Relaxed structures from a DFT study of these cases:
- a regular Sn-Al bond with added H near the interface of amorphous Al2O3 on SnO(001)
- a regular Sn-Al bond near the interface of amorphous Al2O3 on SnO(001)

They can include metastable forms and reference structures, such as a clean host or a free molecule. Learned potentials proposed many of the starting structures, and made any amorphous part.

A periodic cell (Al50HO123Sn48, charge +1), relaxed in r2SCAN+rVV10:
222
Lattice="10.7281 0 0 0 10.7281 0 0 0 28.4067" pbc="T T T"
Sn 9.968 4.715 1.632
Sn 7.156 7.351 1.638
Sn 9.716 10.1 1.645
Sn 7.108 1.937 1.663
Sn 1.778 2.005 1.701
Sn 4.544 4.589 1.66
Sn 1.836 7.412 1.838
Sn 4.312 9.962 1.874
O 8.57 3.349 2.689
O 5.681 0.555 2.845
O 0.328 0.723 2.82
O 5.923 5.921 2.806
O 3.238 5.992 2.799
O 8.606 6.036 2.776
O 5.726 8.597 2.846
O 0.358 8.785 2.801
O 8.35 0.688 2.947
O 5.883 3.236 2.918
O 3.206 3.308 2.9
O 0.513 3.406 2.916
O 0.572 6.097 2.91
O 8.415 8.722 2.853
O 2.989 0.636 2.971
O 3.038 8.65 3.151
Sn 7.268 4.634 3.924
Sn 4.463 1.96 4.043
Sn 9.792 2.049 3.968
Sn 1.878 4.672 4.018
Sn 4.532 7.235 4.04
Sn 9.817 7.395 3.964
Sn 7.078 10.006 4.01
Sn 1.616 10.086 4.069
Sn 1.797 1.922 6.485
Sn 7.153 1.881 6.479
Sn 4.572 4.552 6.486
Sn 9.936 4.61 6.467
Sn 7.188 7.25 6.478
Sn 1.826 7.287 6.484
Sn 4.404 9.916 6.491
Sn 9.763 9.968 6.48
O 5.744 0.511 7.61
O 0.383 0.595 7.605
O 3.212 3.23 7.635
O 8.579 3.244 7.57
O 3.235 5.912 7.598
O 8.598 5.927 7.626
O 0.4 8.641 7.598
O 5.769 8.562 7.61
O 3.06 0.549 7.666
O 8.421 0.567 7.705
O 5.894 3.196 7.705
O 0.523 3.278 7.684
O 5.922 5.88 7.669
O 0.559 5.961 7.675
O 3.092 8.591 7.735
O 8.455 8.604 7.683
Sn 4.481 1.864 8.78
Sn 9.84 1.917 8.755
Sn 1.892 4.595 8.77
Sn 7.263 4.556 8.765
Sn 4.51 7.226 8.776
Sn 9.872 7.275 8.769
Sn 7.087 9.92 8.777
Sn 1.72 9.955 8.773
Sn 1.856 1.817 11.204
Sn 9.969 4.454 11.177
Sn 1.931 7.214 11.246
Sn 9.774 9.898 11.193
Sn 7.135 1.788 11.26
Sn 4.651 4.482 11.255
Sn 7.127 7.176 11.255
Sn 4.41 9.845 11.324
O 0.374 0.512 12.279
O 3.282 3.14 12.347
O 8.617 3.131 12.302
O 8.654 5.817 12.345
O 0.389 8.552 12.334
O 5.752 0.443 12.443
O 0.584 3.186 12.396
O 3.289 5.831 12.355
O 0.611 5.885 12.417
O 5.781 8.498 12.441
O 8.425 0.445 12.466
O 3.057 0.484 12.477
O 5.939 3.124 12.52
O 5.979 5.8 12.484
O 8.461 8.48 12.488
O 3.087 8.515 12.585
Sn 9.896 7.169 13.286
Sn 9.862 1.787 13.462
Sn 1.986 4.469 13.481
Sn 4.488 1.811 13.628
Sn 7.307 4.454 13.583
Sn 7.093 9.849 13.611
Sn 1.716 9.914 13.603
Sn 4.524 7.141 13.663
H 10.409 3.206 15.331
O 10.497 4.096 15.736
Al 10.312 6.933 15.891
O 1.275 6.283 16.072
O 3.127 8.767 16.406
Al 1.374 4.554 16.603
O 0.166 8.435 16.652
O 9.038 6.113 16.868
Al 1.888 7.739 16.958
O 2.61 3.522 17.07
Al 9.523 4.432 17.221
O 8.865 0.14 17.338
O 0.548 1.654 17.354
Al 3.866 9.804 17.57
O 8.615 3.029 17.657
O 5.805 4.079 17.687
Al 9.89 9.437 17.684
Al 2.193 2.026 17.835
O 3.383 0.721 17.87
O 8.358 8.587 17.901
Al 9.685 1.588 17.952
O 5.653 9.432 17.972
O 0.293 4.751 18.078
Al 7.316 10.266 18.187
Al 6.93 3.007 18.42
Al 8.376 6.914 18.367
O 4.363 6.704 18.507
O 1.705 7.134 18.635
O 6.685 1.263 18.721
O 6.769 6.684 18.867
Al 5.741 5.186 19.037
Al 5.524 7.937 18.979
O 3.047 9.338 19.089
O 10.704 9.48 19.254
Al 0.503 5.955 19.401
O 9.446 6.213 19.57
O 9.564 1.273 19.657
O 2.211 1.961 19.689
Al 3.247 6.17 19.728
Al 3.014 0.291 19.836
O 7.073 4.123 19.83
Al 1.59 8.601 19.95
O 7.671 10.12 19.963
O 1.896 5.03 20.183
Al 6.423 0.799 20.49
O 4.581 5.181 20.462
Al 9.523 10.106 20.5
O 4.561 0.599 20.665
O 5.669 8.408 20.712
Al 2.091 3.327 20.824
O 0.535 7.297 20.778
O 2.979 7.391 21.035
Al 9.975 2.049 21.135
O 1.9 10.023 21.097
O 8.924 8.487 21.321
O 6.234 2.32 21.436
Al 9.383 6.701 21.376
O 0.568 3.09 21.615
Al 7.231 3.912 21.601
Al 7.208 9.017 21.551
O 3.557 3.193 21.812
O 10.058 0.419 21.877
O 8.836 3.185 21.856
O 7.838 5.838 21.904
Al 4.445 7.944 21.933
Al 4.612 1.814 21.983
Al 1.458 6.464 22.107
O 6.867 10.702 22.111
Al 4.328 4.862 22.256
O 10.555 5.618 22.354
O 4.96 6.515 22.761
Al 2.086 9.52 22.765
O 2.602 5.312 22.904
Al 10.093 3.939 22.961
O 6.008 4.351 23.031
O 3.843 9.239 22.979
O 6.879 8.258 23.113
Al 6.707 6.361 23.17
O 1.466 7.885 23.242
Al 7.37 0.628 23.638
Al 10.486 0.593 23.602
O 4.371 1.097 23.57
O 10.471 2.323 23.944
O 1.363 10.651 23.864
O 7.273 2.288 24.141
O 8.925 10.687 24.15
O 9.091 4.431 24.365
Al 4.648 9.994 24.381
O 3.979 3.698 24.646
Al 2.633 4.848 24.642
Al 5.848 3.373 24.698
O 6.393 10.418 24.84
O 7.13 6.645 24.871
Al 6.913 8.457 24.925
Al 1.422 7.473 24.955
Al 3.714 1.851 25.109
O 1.046 4.325 25.198
O 5.116 8.421 25.271
O 2.865 6.46 25.416
Al 8.37 3 25.45
O 10.646 6.746 25.48
Al 0.472 2.572 25.59
O 2.077 1.862 25.723
Al 10.061 5.052 25.727
O 3.583 10.635 25.654
Al 1.67 0.024 25.837
O 1.402 8.937 25.831
O 5.272 2.058 25.903
O 6.965 4.04 25.925
Al 9.069 10.611 25.94
O 10.67 0.606 25.964
O 8.445 8.876 26.055
Al 4.297 7.221 26.312
Al 6.299 0.765 26.446
O 8.004 1.207 26.438
Al 7.043 5.724 26.375
O 9.837 3.342 26.471
Al 9.569 7.568 26.699
O 8.751 5.989 26.886
O 5.518 6.231 27.009
O 3.401 8.257 27.441
Al 3.866 10.01 27.415
Al 1.582 8.7 27.621
O 5.511 10.519 27.604
O 2.109 10.423 27.713
O 10.658 8.166 27.913

A periodic cell (Al50HO123Sn48, charge +1), relaxed in HSE06+D3(BJ):
222
Lattice="10.7281 0 0 0 10.7281 0 0 0 28.4067" pbc="T T T"
Sn 7.128 1.901 1.733
Sn 4.578 4.573 1.715
Sn 9.98 4.674 1.702
Sn 7.182 7.307 1.704
Sn 9.714 10.068 1.728
Sn 1.778 1.995 1.765
Sn 1.839 7.419 1.865
Sn 4.312 9.955 1.898
O 8.591 3.3 2.754
O 3.263 6.004 2.801
O 8.638 5.986 2.843
O 5.72 8.573 2.849
O 5.675 0.524 2.889
O 0.326 0.707 2.869
O 3.23 3.309 2.936
O 5.954 5.891 2.874
O 0.604 6.085 2.931
O 8.415 8.669 2.926
O 0.362 8.764 2.863
O 2.99 0.63 3.005
O 8.35 0.638 3.014
O 5.908 3.205 2.971
O 0.532 3.39 2.989
O 3.043 8.654 3.164
Sn 9.805 2.014 4.034
Sn 7.287 4.596 3.989
Sn 1.907 4.674 4.05
Sn 9.843 7.355 4.021
Sn 4.472 1.941 4.083
Sn 4.539 7.229 4.06
Sn 7.066 9.964 4.057
Sn 1.634 10.069 4.111
Sn 1.805 1.896 6.54
Sn 7.166 1.858 6.536
Sn 4.61 4.534 6.535
Sn 9.973 4.572 6.525
Sn 7.229 7.226 6.529
Sn 1.865 7.262 6.534
Sn 4.415 9.9 6.54
Sn 9.776 9.933 6.537
O 0.382 0.559 7.644
O 8.603 3.21 7.614
O 3.288 5.895 7.64
O 5.797 8.545 7.629
O 0.426 8.606 7.632
O 3.056 0.531 7.708
O 5.742 0.494 7.655
O 8.421 0.532 7.741
O 0.548 3.241 7.748
O 3.237 3.211 7.657
O 0.613 5.924 7.707
O 5.974 5.862 7.705
O 8.651 5.895 7.662
O 8.481 8.57 7.744
O 5.919 3.179 7.755
O 3.122 8.572 7.78
Sn 4.49 1.846 8.818
Sn 9.851 1.877 8.802
Sn 7.3 4.533 8.805
Sn 1.932 4.566 8.805
Sn 4.556 7.21 8.807
Sn 9.915 7.24 8.808
Sn 1.736 9.926 8.812
Sn 7.098 9.895 8.815
Sn 10.011 4.396 11.239
Sn 1.838 1.768 11.281
Sn 7.167 1.777 11.334
Sn 4.702 4.45 11.291
Sn 1.995 7.161 11.25
Sn 7.222 7.172 11.3
Sn 9.772 9.883 11.273
Sn 4.438 9.836 11.358
O 0.451 8.49 12.313
O 0.364 0.454 12.381
O 3.301 3.102 12.356
O 8.643 3.11 12.381
O 0.704 5.819 12.396
O 3.375 5.802 12.379
O 8.742 5.791 12.368
O 5.835 8.499 12.444
O 3.033 0.435 12.54
O 5.73 0.446 12.485
O 8.403 0.415 12.508
O 0.604 3.127 12.5
O 6.062 5.804 12.493
O 5.963 3.127 12.59
O 8.533 8.444 12.589
O 3.136 8.479 12.598
Sn 9.999 7.114 13.324
Sn 2.025 4.437 13.515
Sn 9.889 1.799 13.613
Sn 7.36 4.457 13.62
Sn 4.59 7.12 13.648
Sn 1.72 9.833 13.589
Sn 7.113 9.835 13.649
Sn 4.495 1.801 13.659
O 10.575 4.664 15.667
Al 10.533 6.584 15.877
H 0.608 8.909 15.914
O 1.63 6.348 16.237
O 10.65 8.442 16.429
O 3.188 8.815 16.42
Al 1.404 4.59 16.612
O 9.043 6.174 16.931
O 2.632 3.581 17.149
Al 9.566 4.467 17.11
Al 2.697 7.386 17.216
O 8.853 0.128 17.342
O 0.573 1.692 17.314
O 8.667 3.041 17.576
Al 3.862 9.902 17.567
O 5.844 4.026 17.711
Al 9.79 9.382 17.668
O 3.386 0.791 17.893
Al 9.717 1.587 17.905
Al 2.185 2.077 17.852
O 8.26 8.589 17.983
O 5.632 9.474 17.977
O 0.279 4.733 18.115
Al 7.302 10.279 18.204
O 4.102 6.911 18.321
Al 7.02 2.971 18.378
Al 8.301 6.893 18.367
O 6.696 1.265 18.715
O 1.673 7.144 18.692
O 6.63 6.641 18.765
Al 5.463 7.959 18.922
Al 5.854 5.054 19.091
O 3.017 9.381 19.063
O 10.661 9.456 19.202
Al 0.449 5.963 19.404
O 9.594 1.29 19.619
O 9.393 6.254 19.59
O 2.175 1.975 19.702
Al 3.187 6.212 19.72
Al 2.986 0.316 19.835
O 7.151 4.073 19.835
Al 1.54 8.625 19.905
O 7.663 10.163 19.982
O 1.877 5.06 20.21
O 4.588 5.278 20.34
Al 6.401 0.814 20.484
Al 9.513 10.113 20.476
O 4.539 0.634 20.648
O 5.657 8.401 20.651
Al 2.077 3.353 20.813
O 0.509 7.321 20.784
O 2.984 7.417 21.021
Al 9.993 2.046 21.109
O 1.865 10.027 21.065
O 8.9 8.506 21.315
O 6.232 2.331 21.423
Al 9.375 6.723 21.375
Al 7.191 9.041 21.522
O 0.573 3.096 21.614
Al 7.256 3.893 21.626
O 3.591 3.249 21.728
O 10.051 0.421 21.846
O 8.852 3.172 21.837
O 7.832 5.837 21.889
Al 4.449 7.972 21.903
Al 4.605 1.844 21.961
Al 1.447 6.466 22.08
O 6.8 10.706 22.101
Al 4.326 4.896 22.199
O 10.548 5.62 22.329
O 4.96 6.524 22.691
Al 2.069 9.51 22.727
Al 10.103 3.936 22.932
O 2.612 5.324 22.867
O 3.832 9.26 22.938
O 5.985 4.364 22.987
Al 6.693 6.375 23.129
O 6.835 8.265 23.066
O 1.471 7.878 23.219
O 4.344 1.125 23.535
Al 7.332 0.639 23.611
Al 10.467 0.586 23.584
O 1.344 10.641 23.819
O 10.451 2.318 23.904
O 7.246 2.303 24.096
O 8.886 10.693 24.094
O 9.078 4.43 24.317
Al 4.625 10.004 24.35
O 3.96 3.696 24.614
Al 2.627 4.854 24.602
Al 5.82 3.375 24.668
O 7.11 6.66 24.821
O 6.366 10.424 24.81
Al 1.419 7.471 24.928
Al 6.885 8.465 24.882
Al 3.692 1.852 25.082
O 1.03 4.327 25.127
O 5.091 8.429 25.228
Al 8.353 3.013 25.397
O 2.857 6.456 25.387
O 10.639 6.745 25.431
Al 0.456 2.581 25.532
O 3.566 10.65 25.616
O 2.05 1.861 25.68
Al 10.043 5.058 25.674
Al 1.651 0.021 25.793
O 1.406 8.935 25.793
O 10.642 0.587 25.883
O 5.253 2.068 25.869
O 6.948 4.053 25.871
Al 9.035 10.611 25.879
O 8.428 8.877 25.998
Al 7.03 5.736 26.324
Al 4.283 7.234 26.283
Al 6.273 0.773 26.416
O 7.979 1.206 26.388
O 9.825 3.347 26.413
Al 9.563 7.572 26.646
O 8.74 5.996 26.821
O 5.511 6.247 26.957
O 3.387 8.265 27.413
Al 3.842 10.02 27.391
Al 1.567 8.708 27.588
O 5.478 10.539 27.57
O 2.09 10.43 27.666
O 10.653 8.163 27.852

A periodic cell (Al50HO123Sn48, charge +1), relaxed in HSE06+D3(BJ):
222
Lattice="10.7281 0 0 0 10.7281 0 0 0 28.4067" pbc="T T T"
Sn 10.018 4.744 1.645
Sn 7.215 7.371 1.645
Sn 1.811 2.038 1.719
Sn 7.153 1.959 1.671
Sn 4.598 4.614 1.656
Sn 9.757 10.128 1.675
Sn 1.868 7.465 1.853
Sn 4.334 9.992 1.874
O 8.619 3.371 2.68
O 5.704 0.57 2.832
O 0.36 0.765 2.831
O 5.984 5.938 2.797
O 3.292 6.043 2.759
O 8.668 6.059 2.782
O 5.755 8.62 2.809
O 0.396 8.826 2.829
O 3.257 3.348 2.892
O 5.937 3.252 2.916
O 0.563 3.446 2.929
O 0.631 6.138 2.908
O 8.45 8.739 2.864
O 3.021 0.671 2.968
O 8.381 0.71 2.951
O 3.075 8.687 3.146
Sn 7.317 4.655 3.92
Sn 4.507 1.989 4.035
Sn 9.83 2.083 3.974
Sn 1.937 4.713 4.008
Sn 4.583 7.264 4.014
Sn 9.866 7.419 3.974
Sn 7.107 10.027 4
Sn 1.663 10.125 4.077
Sn 10.005 4.651 6.446
Sn 7.297 7.298 6.447
Sn 7.198 1.927 6.458
Sn 1.837 1.958 6.464
Sn 4.641 4.586 6.456
Sn 1.934 7.325 6.459
Sn 4.481 9.953 6.464
Sn 9.841 10.011 6.461
O 8.62 3.293 7.53
O 0.509 8.682 7.543
O 0.431 0.633 7.589
O 3.107 0.583 7.61
O 5.792 0.552 7.587
O 3.254 3.264 7.584
O 3.342 5.946 7.578
O 6.026 5.919 7.592
O 0.664 5.997 7.618
O 8.702 5.978 7.602
O 5.882 8.606 7.555
O 8.471 0.614 7.653
O 5.937 3.237 7.681
O 0.567 3.315 7.657
O 3.206 8.622 7.708
O 8.564 8.65 7.662
Sn 4.523 1.901 8.739
Sn 9.884 1.959 8.721
Sn 1.964 4.629 8.725
Sn 7.331 4.605 8.72
Sn 4.634 7.263 8.726
Sn 9.986 7.321 8.727
Sn 1.806 9.987 8.733
Sn 7.168 9.965 8.738
Sn 10.027 4.497 11.109
Sn 2.125 7.248 11.134
Sn 1.864 1.83 11.168
Sn 7.188 1.855 11.227
Sn 4.726 4.515 11.189
Sn 7.333 7.256 11.201
Sn 9.876 9.986 11.175
Sn 4.541 9.893 11.259
O 0.779 5.904 12.202
O 0.618 8.59 12.172
O 0.421 0.553 12.329
O 0.583 3.224 12.35
O 3.281 3.164 12.259
O 8.627 3.22 12.254
O 3.442 5.853 12.326
O 6.135 5.862 12.33
O 8.825 5.903 12.321
O 3.108 0.495 12.38
O 5.795 0.507 12.412
O 8.465 0.528 12.39
O 5.991 8.564 12.353
O 5.948 3.192 12.485
O 3.296 8.532 12.508
O 8.702 8.566 12.492
Sn 10.152 7.224 13.182
Sn 2.027 4.503 13.389
Sn 4.511 1.856 13.545
Sn 9.909 1.904 13.492
Sn 7.385 4.533 13.5
Sn 1.837 9.904 13.523
Sn 4.703 7.183 13.553
Sn 7.219 9.922 13.559
Al 0.184 6.711 15.661
O 10.504 4.913 15.753
O 1.862 6.288 16.211
O 3.26 8.8 16.442
Al 1.367 4.635 16.72
O 10.414 7.965 16.682
Al 9.481 4.419 17.13
O 2.573 3.592 17.243
H 7.236 5.081 17.195
O 8.145 5.583 17.181
O 0.55 1.688 17.317
Al 2.736 7.406 17.271
O 8.847 10.703 17.393
O 8.686 2.912 17.589
Al 3.847 9.909 17.601
O 6.055 4.159 17.692
Al 9.719 9.141 17.687
O 3.369 0.796 17.936
Al 9.713 1.45 17.918
Al 2.143 2.055 17.894
O 0.174 4.778 18.13
O 8.118 8.478 18.075
O 5.587 9.471 18.068
Al 7.279 10.211 18.261
Al 7.072 2.933 18.435
O 4.089 6.895 18.398
Al 8.142 6.799 18.503
O 1.672 7.097 18.724
O 6.669 1.246 18.759
Al 5.388 7.979 19.043
O 6.521 6.635 19.066
O 2.956 9.364 19.075
Al 5.817 5.019 19.211
O 10.601 9.383 19.23
Al 0.398 5.975 19.435
O 9.583 1.222 19.646
O 9.347 6.234 19.628
O 2.118 1.941 19.743
Al 3.128 6.172 19.759
Al 2.934 0.285 19.878
O 7.085 3.99 19.917
Al 1.475 8.602 19.917
O 7.622 10.138 20.039
O 1.805 5.022 20.241
O 4.492 5.171 20.38
Al 6.35 0.777 20.531
Al 9.474 10.069 20.498
O 4.485 0.601 20.689
O 0.471 7.291 20.815
O 5.573 8.451 20.751
Al 2.022 3.32 20.857
Al 9.953 1.993 21.139
O 2.946 7.364 21.073
O 1.822 9.985 21.098
Al 9.324 6.685 21.424
O 8.849 8.463 21.359
O 6.171 2.282 21.492
Al 7.146 9.018 21.583
O 0.52 3.052 21.657
Al 7.204 3.823 21.714
O 3.522 3.193 21.794
O 10.007 0.372 21.883
O 8.806 3.11 21.879
O 7.79 5.779 21.941
Al 4.545 1.794 22.017
Al 4.386 7.939 21.974
Al 1.402 6.43 22.114
O 6.752 10.676 22.155
Al 4.266 4.843 22.254
O 10.502 5.582 22.364
O 4.924 6.476 22.716
Al 2.008 9.472 22.767
O 2.561 5.285 22.913
Al 10.058 3.89 22.969
O 5.929 4.317 23.044
O 3.765 9.22 23.005
O 6.805 8.224 23.119
Al 6.652 6.339 23.173
O 1.413 7.838 23.257
Al 10.419 0.549 23.618
O 4.29 1.078 23.591
Al 7.289 0.606 23.66
O 10.406 2.278 23.95
O 1.292 10.603 23.863
O 7.198 2.272 24.14
O 8.843 10.658 24.14
O 9.033 4.388 24.355
Al 4.576 9.971 24.401
Al 2.575 4.816 24.649
Al 5.769 3.339 24.722
O 3.909 3.659 24.665
O 7.062 6.619 24.868
Al 6.844 8.428 24.93
O 6.321 10.389 24.854
Al 1.369 7.435 24.968
Al 3.643 1.813 25.134
O 0.982 4.287 25.175
O 5.05 8.39 25.264
Al 8.307 2.974 25.443
O 2.811 6.421 25.426
O 10.591 6.707 25.473
Al 0.406 2.538 25.581
O 2.002 1.824 25.73
Al 9.998 5.018 25.714
O 3.52 10.616 25.671
O 1.358 8.897 25.838
Al 1.604 10.71 25.845
O 10.598 0.553 25.94
O 5.207 2.032 25.918
O 6.903 4.014 25.921
Al 8.995 10.574 25.925
O 8.384 8.84 26.042
Al 4.24 7.198 26.318
O 7.938 1.174 26.424
Al 6.985 5.698 26.37
Al 6.233 0.737 26.452
O 9.777 3.31 26.459
Al 9.517 7.533 26.689
O 8.694 5.955 26.863
O 5.465 6.21 27.001
O 3.352 8.232 27.443
Al 3.802 9.985 27.439
Al 1.526 8.665 27.635
O 5.449 10.491 27.6
O 2.043 10.39 27.713
O 10.605 8.122 27.895

A periodic cell (Al50HO123Sn48, charge -1), relaxed in HSE06+D3(BJ):
222
Lattice="10.7281 0 0 0 10.7281 0 0 0 28.4067" pbc="T T T"
Sn 7.098 1.936 1.714
Sn 1.754 2.029 1.745
Sn 4.548 4.616 1.704
Sn 9.953 4.705 1.685
Sn 7.137 7.343 1.691
Sn 9.673 10.091 1.705
Sn 1.804 7.453 1.86
Sn 4.274 9.995 1.891
O 8.569 3.328 2.732
O 0.29 0.737 2.82
O 3.23 6.045 2.787
O 8.604 6.016 2.811
O 5.672 8.609 2.83
O 0.316 8.79 2.839
O 5.641 0.568 2.862
O 5.885 3.246 2.943
O 3.208 3.347 2.915
O 5.919 5.93 2.864
O 0.57 6.112 2.91
O 8.367 8.7 2.909
O 2.954 0.669 2.991
O 8.317 0.664 2.987
O 0.513 3.418 2.962
O 2.995 8.699 3.149
Sn 9.779 2.041 4.015
Sn 7.259 4.63 3.978
Sn 1.875 4.705 4.043
Sn 9.797 7.385 4.01
Sn 7.028 10.002 4.049
Sn 4.445 1.983 4.074
Sn 4.498 7.27 4.059
Sn 1.587 10.108 4.099
Sn 1.776 1.939 6.525
Sn 7.147 1.891 6.521
Sn 4.585 4.579 6.516
Sn 9.947 4.612 6.522
Sn 1.78 7.307 6.521
Sn 7.155 7.259 6.521
Sn 4.329 9.942 6.523
Sn 9.691 9.97 6.525
O 5.686 0.537 7.579
O 0.323 0.606 7.564
O 8.604 3.236 7.586
O 3.235 3.255 7.619
O 3.233 5.942 7.573
O 8.601 5.932 7.62
O 0.319 8.643 7.592
O 5.689 8.577 7.574
O 2.996 0.574 7.703
O 8.364 0.559 7.741
O 5.918 3.222 7.7
O 0.55 3.286 7.715
O 5.925 5.896 7.689
O 0.56 5.965 7.7
O 3.008 8.623 7.749
O 8.373 8.607 7.722
Sn 4.468 1.894 8.801
Sn 9.83 1.913 8.797
Sn 1.909 4.612 8.799
Sn 7.267 4.567 8.804
Sn 4.468 7.25 8.795
Sn 9.832 7.28 8.812
Sn 7.002 9.931 8.804
Sn 1.652 9.971 8.806
Sn 1.847 1.802 11.28
Sn 10.007 4.44 11.258
Sn 4.727 4.5 11.301
Sn 1.891 7.221 11.298
Sn 7.03 7.28 11.334
Sn 4.314 9.882 11.329
Sn 9.667 9.957 11.304
Sn 7.125 1.723 11.354
O 5.544 0.596 12.214
O 5.499 8.412 12.244
O 0.29 0.538 12.278
O 3.356 3.144 12.331
O 3.332 5.846 12.326
O 8.726 5.774 12.338
O 0.215 8.554 12.323
O 8.71 3.118 12.372
O 0.667 5.886 12.445
O 0.667 3.184 12.462
O 6.034 3.167 12.532
O 6.038 5.809 12.515
O 8.361 0.439 12.645
O 2.929 0.479 12.584
O 8.277 8.363 12.71
O 2.886 8.51 12.665
Sn 9.868 7.142 13.361
Sn 2.056 4.478 13.497
Sn 4.515 1.777 13.599
Sn 9.918 1.86 13.618
Sn 7.379 4.48 13.596
Sn 4.479 7.222 13.64
Sn 1.572 9.907 13.662
Sn 7.615 9.828 14.131
H 9.362 9.67 14.712
O 10.509 4.552 15.645
Al 10.42 6.52 15.869
O 1.528 6.256 16.074
O 3.079 8.812 16.448
Al 1.389 4.536 16.53
O 0.116 8.173 16.704
O 8.958 6.058 16.922
Al 1.883 7.717 16.958
O 2.59 3.481 17.058
Al 9.556 4.393 17.116
O 8.876 0.072 17.344
O 0.56 1.613 17.357
O 8.649 2.992 17.621
Al 9.869 9.308 17.608
Al 3.866 9.792 17.602
O 5.818 4.05 17.697
Al 2.183 2.009 17.835
O 3.381 0.705 17.925
Al 9.695 1.535 17.913
O 8.31 8.555 17.954
O 5.654 9.42 17.999
O 0.302 4.718 18.073
Al 7.334 10.227 18.195
Al 6.97 2.994 18.399
Al 8.374 6.863 18.371
O 4.391 6.694 18.511
O 6.71 1.251 18.723
O 1.752 7.11 18.667
O 6.778 6.65 18.924
Al 5.742 5.164 19.03
Al 5.552 7.914 18.984
O 3.066 9.323 19.127
O 10.702 9.444 19.198
Al 0.504 5.933 19.367
O 9.584 1.242 19.631
O 9.466 6.214 19.589
O 2.209 1.957 19.7
Al 3.235 6.183 19.7
Al 3.018 0.288 19.825
O 7.077 4.094 19.828
Al 1.57 8.598 19.921
O 7.675 10.122 19.977
O 1.891 5.039 20.219
O 4.561 5.156 20.436
Al 9.539 10.098 20.442
Al 6.422 0.788 20.478
O 4.561 0.6 20.664
O 5.687 8.402 20.712
Al 2.097 3.326 20.815
O 0.547 7.3 20.779
Al 9.987 2.028 21.098
O 2.998 7.362 21.051
O 1.88 10.008 21.086
O 8.94 8.485 21.309
O 6.246 2.3 21.44
Al 9.419 6.702 21.358
Al 7.23 9.017 21.53
O 0.57 3.074 21.597
Al 7.245 3.891 21.585
O 10.063 0.404 21.842
O 3.56 3.18 21.81
O 8.847 3.159 21.83
O 7.874 5.816 21.906
Al 4.461 7.929 21.913
Al 4.621 1.808 21.97
Al 1.492 6.436 22.061
O 6.848 10.686 22.106
Al 4.34 4.856 22.22
O 10.582 5.602 22.339
O 4.991 6.5 22.73
Al 2.091 9.479 22.735
Al 10.109 3.923 22.91
O 2.632 5.297 22.902
O 6.008 4.329 23.009
O 3.852 9.221 22.962
Al 6.73 6.36 23.133
O 6.905 8.247 23.09
O 1.492 7.847 23.225
Al 7.373 0.614 23.613
Al 10.497 0.573 23.557
O 4.386 1.084 23.555
O 1.36 10.609 23.835
O 10.488 2.299 23.91
O 7.285 2.271 24.121
O 8.932 10.683 24.113
O 9.12 4.403 24.329
Al 4.659 9.982 24.352
O 3.991 3.67 24.649
Al 2.656 4.826 24.625
Al 5.856 3.351 24.669
O 7.142 6.634 24.836
O 6.405 10.399 24.818
Al 1.451 7.442 24.928
Al 6.925 8.442 24.889
Al 3.729 1.826 25.091
O 1.073 4.297 25.188
O 5.131 8.409 25.244
Al 8.387 2.992 25.403
O 2.889 6.433 25.407
O 10.674 6.715 25.445
Al 0.485 2.545 25.546
O 3.598 10.618 25.628
O 2.085 1.83 25.683
Al 10.087 5.025 25.685
O 1.437 8.904 25.803
Al 1.68 10.721 25.797
O 10.68 0.574 25.93
O 5.29 2.038 25.881
O 6.981 4.027 25.883
Al 9.078 10.593 25.894
O 8.466 8.855 26.005
Al 7.062 5.711 26.33
Al 4.318 7.212 26.289
Al 6.309 0.74 26.419
O 8.013 1.173 26.415
O 9.851 3.316 26.428
Al 9.593 7.547 26.647
O 8.771 5.971 26.834
O 5.543 6.222 26.969
O 3.422 8.24 27.426
Al 3.872 9.996 27.397
Al 1.596 8.682 27.598
O 5.512 10.508 27.576
O 2.118 10.404 27.671
O 10.673 8.148 27.855
